Relaxed point defects in Li3AlIn2Te6 (I-42d)

Each is one defect in a periodic cell, named by the atoms that it adds and removes. Nearby atoms may have rearranged, and its site needn't be the most stable one. Unless it was free, the lattice is the bulk crystal's, which may come from another functional.

Li in place of one Al atom (Al17In36Li55Te108, charge -2), relaxed in r2SCAN+rVV10:
216
Lattice="19.2304 0 0 0 19.2304 0 9.6152 9.6152 18.4878" pbc="T T T"
Li 0 0.001 -0.002
Li 12.814 0.005 0.008
Al 16.03 3.204 0.005
Li 12.803 6.399 0.021
Al 3.23 9.607 0.002
Al 15.998 9.628 0.002
Li 6.426 12.837 0.022
Al 3.197 16.031 0.005
Li 6.416 19.228 0.008
Te 4.72 1.631 1.446
Te 11.126 1.638 1.446
Te 17.549 1.616 1.445
Te 1.691 4.787 1.443
Te 8.109 4.819 1.448
Te 14.526 4.784 1.445
Te 11.162 7.941 1.436
Te 17.539 8.032 1.431
Te 1.691 11.202 1.433
Te 8.065 11.3 1.441
Te 11.122 14.415 1.447
Te 17.54 14.448 1.442
Te 4.704 14.454 1.445
Te 1.68 17.618 1.447
Te 8.106 17.598 1.448
Te 14.509 17.605 1.448
Te 4.721 8.066 1.481
Te 14.509 11.171 1.481
In 6.423 3.233 3.007
In 12.812 3.224 3.02
In 19.232 3.208 3.023
Li 3.219 6.422 3.047
In 12.781 9.476 2.957
In 19.23 9.617 2.999
In 6.442 9.766 2.958
Li 16.01 12.814 3.046
In 6.417 16.014 3.021
In 12.808 16.002 3.008
In 19.226 16.027 3.024
Li 9.615 19.234 3.048
Li 9.685 6.441 3.065
Li 16.025 6.419 3.059
Li 3.202 12.821 3.059
Li 9.541 12.803 3.066
Li 3.208 19.237 3.051
Li 16.021 19.231 3.051
Te 4.776 4.809 4.627
Te 17.592 4.806 4.625
Te 20.865 8.018 4.616
Te 8.025 8.059 4.571
Te 11.197 11.182 4.572
Te 17.595 11.218 4.614
Te 14.455 14.427 4.629
Te 20.867 14.432 4.628
Te 4.773 17.63 4.616
Te 11.186 17.63 4.617
Te 17.59 17.634 4.625
Te 8.045 20.838 4.62
Te 14.457 20.839 4.616
Te 20.87 20.835 4.627
Te 11.183 4.778 4.665
Te 14.505 8.025 4.66
Te 4.72 11.217 4.662
Te 8.044 14.462 4.67
In 12.846 6.417 6.198
In 19.234 6.416 6.218
In 6.429 6.456 6.178
Li 9.613 9.619 6.156
Li 16.043 9.621 6.206
Li 22.417 9.616 6.208
In 6.383 12.82 6.201
In 12.801 12.78 6.177
In 19.227 12.818 6.218
Li 9.628 16.042 6.209
Li 16.021 16.024 6.191
Li 22.441 16.031 6.196
In 6.406 19.237 6.213
In 12.826 19.229 6.212
In 19.231 19.232 6.226
Li 9.606 22.426 6.209
Li 16.021 22.436 6.195
Li 22.442 22.444 6.191
Te 8.089 4.848 7.784
Te 14.508 4.825 7.808
Te 20.923 4.836 7.8
Te 4.721 7.998 7.792
Te 11.136 7.992 7.781
Te 17.548 7.987 7.81
Te 8.092 11.247 7.783
Te 14.508 11.238 7.792
Te 20.91 11.247 7.813
Te 4.72 14.411 7.81
Te 11.143 14.388 7.784
Te 17.538 14.399 7.799
Te 8.092 17.658 7.802
Te 14.512 17.653 7.801
Te 20.922 17.653 7.804
Te 4.718 20.813 7.801
Te 11.139 20.808 7.801
Te 17.539 20.812 7.802
Al 9.619 6.416 9.223
Al 16.028 6.399 9.247
Al 22.449 6.418 9.239
Li 6.41 9.623 9.234
Li 12.821 9.612 9.234
Li 19.229 9.617 9.242
Al 9.612 12.821 9.224
Al 16.011 12.818 9.239
Al 22.431 12.836 9.248
Li 12.816 16.02 9.232
Li 19.225 16.026 9.248
Al 9.615 19.234 9.241
Li 6.415 22.446 9.23
Li 19.235 22.438 9.248
Li 6.405 16.032 9.25
Al 16.027 19.229 9.259
Al 22.435 19.237 9.258
Li 12.826 22.433 9.25
Te 8.036 7.93 10.681
Te 14.448 7.927 10.686
Te 20.859 7.939 10.674
Te 11.195 11.308 10.681
Te 17.6 11.297 10.675
Te 24.013 11.306 10.686
Te 8.035 14.335 10.68
Te 14.436 14.339 10.677
Te 20.85 14.341 10.691
Te 11.191 17.709 10.679
Te 17.602 17.709 10.698
Te 24.002 17.705 10.696
Te 8.039 20.76 10.679
Te 14.46 20.762 10.698
Te 20.86 20.758 10.698
Te 11.196 24.131 10.679
Te 17.611 24.126 10.691
Te 24.025 24.128 10.676
Li 6.413 6.41 12.289
Li 12.826 6.406 12.292
Li 19.227 6.43 12.277
In 9.615 9.619 12.259
In 16.03 9.613 12.27
In 22.429 9.623 12.27
Li 6.406 12.826 12.292
Li 12.819 12.824 12.29
Li 19.233 12.806 12.278
In 9.612 16.022 12.268
In 16.028 16.003 12.284
In 22.393 16.049 12.304
Li 6.426 19.22 12.269
Li 12.807 19.245 12.271
Li 19.232 19.232 12.321
In 9.618 22.447 12.268
In 16.068 22.419 12.305
In 22.433 22.465 12.284
Te 17.637 14.345 13.823
Te 14.385 17.664 13.814
Te 24.079 20.803 13.811
Te 20.824 24.123 13.823
Te 11.218 7.977 13.857
Te 17.632 7.983 13.873
Te 24.042 7.98 13.858
Te 8.013 11.256 13.861
Te 14.419 11.254 13.862
Te 20.827 11.253 13.875
Te 11.219 14.388 13.865
Te 24.039 14.392 13.853
Te 8.009 17.659 13.862
Te 20.796 17.652 13.911
Te 11.221 20.808 13.861
Te 17.669 20.816 13.908
Te 8.012 24.079 13.868
Te 14.422 24.073 13.856
Li 9.614 12.824 15.433
Li 16.032 12.825 15.426
Li 22.425 12.841 15.439
Li 9.616 19.233 15.427
Li 16.046 19.164 15.415
Li 22.422 19.305 15.414
Li 9.619 25.642 15.433
Li 16.037 25.624 15.44
Li 22.431 25.641 15.425
In 12.823 9.612 15.462
In 19.229 9.617 15.492
In 25.637 9.619 15.463
In 12.833 16.034 15.461
In 25.616 16.037 15.475
In 19.086 16.072 15.525
In 12.844 22.427 15.476
In 19.377 22.396 15.524
In 25.63 22.431 15.463
Te 11.23 11.296 17.037
Te 24.057 11.308 17.042
Te 14.393 14.323 17.039
Te 20.782 14.348 17.002
Te 27.218 14.336 17.037
Te 11.243 17.722 17.032
Te 17.546 17.688 17.044
Te 24.036 17.728 17.033
Te 14.425 20.736 17.034
Te 27.218 20.743 17.035
Te 20.913 20.776 17.042
Te 11.241 24.129 17.036
Te 17.676 24.116 17.002
Te 24.066 24.141 17.039
Te 14.402 27.155 17.043
Te 27.23 27.166 17.038
Te 17.646 11.313 17.056
Te 20.813 27.151 17.055
Al 12.816 12.816 18.478
Al 19.241 12.858 18.48
Li 9.62 16.03 18.477
Li 16.005 16.051 18.463
Li 19.226 19.236 18.485
Li 9.612 22.435 18.478
Li 22.456 22.411 18.46
Al 19.219 25.606 18.48
Al 25.642 25.649 18.479

Li in place of one In atom (Al18In35Li55Te108, charge -2), relaxed in r2SCAN+rVV10:
216
Lattice="19.2304 0 0 0 19.2304 0 9.6152 9.6152 18.4878" pbc="T T T"
Al 3.201 3.223 0.016
Al 9.617 3.209 0.004
Al 16.058 3.184 0.035
Li 0.004 6.405 0.006
Li 12.826 6.402 0.004
Al 3.2 9.616 0.002
Al 16.027 9.609 0.004
Li 6.403 12.825 0.005
Li 12.819 12.821 -0.002
Li 19.225 12.819 0.006
Al 3.166 16.042 0.036
Al 9.609 16.018 0.005
Al 16.025 16.001 0.015
Li 19.228 19.228 0.033
Te 4.737 1.619 1.414
Te 11.133 1.627 1.442
Te 1.676 4.789 1.436
Te 14.511 4.782 1.443
Te 4.719 8.032 1.445
Te 11.129 8.032 1.444
Te 8.101 11.195 1.446
Te 14.509 11.196 1.446
Te 4.715 14.446 1.441
Te 17.551 14.435 1.433
Te 8.096 17.602 1.445
Te 14.491 17.605 1.416
Te 17.561 1.636 1.482
Te 8.096 4.783 1.45
Te 17.543 8.035 1.451
Te 1.686 11.191 1.451
Te 11.132 14.445 1.45
Te 1.663 17.591 1.484
In 6.397 3.191 3.025
In 12.84 3.19 3.036
Li 3.191 6.4 3.047
In 6.405 9.616 3.026
In 12.822 9.612 3.026
In 19.229 9.614 3.048
Li 16.034 12.828 3.048
In 6.386 16.039 3.037
In 12.83 16.037 3.026
Li 9.616 19.229 3.047
In 19.358 3.113 3.118
Li 9.616 6.406 3.056
Li 16.04 6.392 3.06
Li 3.186 12.839 3.061
Li 9.612 12.823 3.057
In 19.095 16.114 3.117
Li 16.07 19.154 3.068
Li 3.155 19.304 3.068
Te 4.765 4.802 4.625
Te 11.188 4.806 4.621
Te 17.609 4.786 4.585
Te 8.048 8.016 4.624
Te 14.461 8.01 4.623
Te 20.864 8.005 4.637
Te 4.768 11.222 4.622
Te 11.181 11.214 4.624
Te 17.596 11.226 4.636
Te 8.038 14.423 4.622
Te 14.463 14.427 4.626
Te 20.845 14.443 4.588
Te 4.741 17.636 4.619
Te 11.189 17.637 4.62
Te 8.04 20.821 4.617
Te 14.487 20.825 4.617
Te 17.594 17.702 4.709
Te 20.859 20.754 4.709
Li 22.415 22.369 6.15
In 6.404 6.404 6.213
In 12.826 6.401 6.228
In 19.218 6.361 6.211
Li 9.615 9.615 6.191
Li 16.034 9.612 6.196
Li 22.427 9.619 6.197
In 6.403 12.827 6.229
In 12.825 12.824 6.215
In 19.237 12.868 6.216
Li 9.618 16.029 6.182
Li 16.043 16.088 6.154
Li 22.371 16.052 6.234
In 6.373 19.241 6.222
In 12.856 19.219 6.223
Li 19.227 19.227 6.237
Li 9.61 22.429 6.181
Li 16.088 22.405 6.233
Te 20.9 17.699 7.734
Te 17.56 20.761 7.735
Te 8.103 4.829 7.796
Te 14.516 4.821 7.798
Te 20.92 4.799 7.801
Te 4.714 7.983 7.797
Te 11.128 7.993 7.795
Te 17.551 7.98 7.794
Te 8.101 11.237 7.797
Te 14.515 11.245 7.798
Te 20.908 11.25 7.796
Te 4.713 14.408 7.797
Te 11.126 14.399 7.796
Te 17.537 14.432 7.805
Te 8.095 17.651 7.781
Te 14.498 17.655 7.832
Te 4.73 20.807 7.83
Te 11.133 20.808 7.781
Al 9.614 6.411 9.24
Al 16.038 6.401 9.241
Al 22.426 6.383 9.231
Li 6.401 9.613 9.235
Li 12.827 9.616 9.235
Li 19.23 9.613 9.238
Al 9.615 12.82 9.241
Al 16.034 12.845 9.233
Al 22.422 12.829 9.241
Li 6.407 16.031 9.243
Li 12.824 16.029 9.239
Li 19.306 16.101 9.191
Al 22.411 19.125 9.18
Al 9.615 19.23 9.222
Al 16.048 19.337 9.182
Li 6.405 22.431 9.24
Li 12.822 22.428 9.242
Li 19.152 22.364 9.189
Te 17.596 17.748 10.645
Te 20.864 20.714 10.644
Te 8.03 7.929 10.685
Te 14.445 7.923 10.682
Te 20.85 7.914 10.682
Te 11.199 11.302 10.686
Te 17.609 11.311 10.683
Te 24.014 11.307 10.683
Te 8.032 14.333 10.687
Te 14.446 14.341 10.695
Te 20.844 14.333 10.697
Te 11.193 17.718 10.684
Te 24.061 17.726 10.717
Te 8.036 20.741 10.684
Te 14.397 20.736 10.719
Te 11.197 24.127 10.685
Te 17.614 24.128 10.698
Te 24.014 24.122 10.696
In 22.45 16.036 12.232
In 16.048 16.067 12.229
In 16.007 22.427 12.233
In 22.41 22.396 12.229
Li 6.406 6.405 12.292
Li 12.825 6.408 12.295
Li 19.231 6.403 12.301
In 9.613 9.615 12.266
In 16.023 9.621 12.253
In 22.433 9.608 12.251
Li 6.404 12.82 12.296
Li 12.825 12.825 12.292
Li 19.229 12.825 12.3
In 9.615 16.029 12.261
Li 6.423 19.231 12.311
Li 12.807 19.227 12.312
Li 19.232 19.231 12.261
In 9.612 22.432 12.261
Te 17.621 20.799 13.848
Te 11.219 7.979 13.862
Te 17.621 7.98 13.859
Te 24.039 7.98 13.861
Te 8.006 11.248 13.865
Te 14.418 11.247 13.865
Te 20.836 11.246 13.861
Te 11.217 14.39 13.862
Te 17.616 14.4 13.853
Te 24.027 14.387 13.862
Te 8.018 17.654 13.878
Te 14.423 17.663 13.865
Te 20.838 17.661 13.852
Te 11.21 20.804 13.876
Te 24.035 20.795 13.861
Te 8.01 24.068 13.865
Te 14.429 24.073 13.865
Te 20.842 24.059 13.857
Li 9.617 12.817 15.435
Li 16.029 12.823 15.424
Li 22.441 12.813 15.438
In 19.235 16.025 15.445
Li 9.614 19.229 15.438
Li 16.025 19.235 15.43
Li 22.436 19.225 15.431
In 19.222 22.431 15.446
Li 9.611 25.641 15.435
Li 16.017 25.646 15.44
Li 22.43 25.637 15.424
In 12.814 9.617 15.48
In 19.229 9.612 15.46
In 25.641 9.608 15.48
In 12.828 16.026 15.463
In 25.64 16.004 15.467
In 25.629 22.429 15.464
In 12.816 22.452 15.467
Te 17.653 11.309 17.037
Te 14.407 14.331 17.033
Te 20.81 14.337 17.038
Te 27.228 14.33 17.048
Te 11.238 17.715 17.041
Te 17.651 17.711 17.038
Te 24.062 17.709 17.042
Te 14.396 20.749 17.042
Te 20.806 20.747 17.04
Te 27.219 20.74 17.042
Te 11.228 24.127 17.048
Te 17.647 24.12 17.038
Te 24.049 24.125 17.03
Te 20.805 27.148 17.04
Te 11.237 11.31 17.051
Te 24.069 11.312 17.051
Te 14.386 27.145 17.052
Te 27.218 27.147 17.051
Li 16.03 9.608 18.474
Li 22.43 9.618 18.475
Li 16.025 16.02 18.485
Al 19.229 19.228 18.484
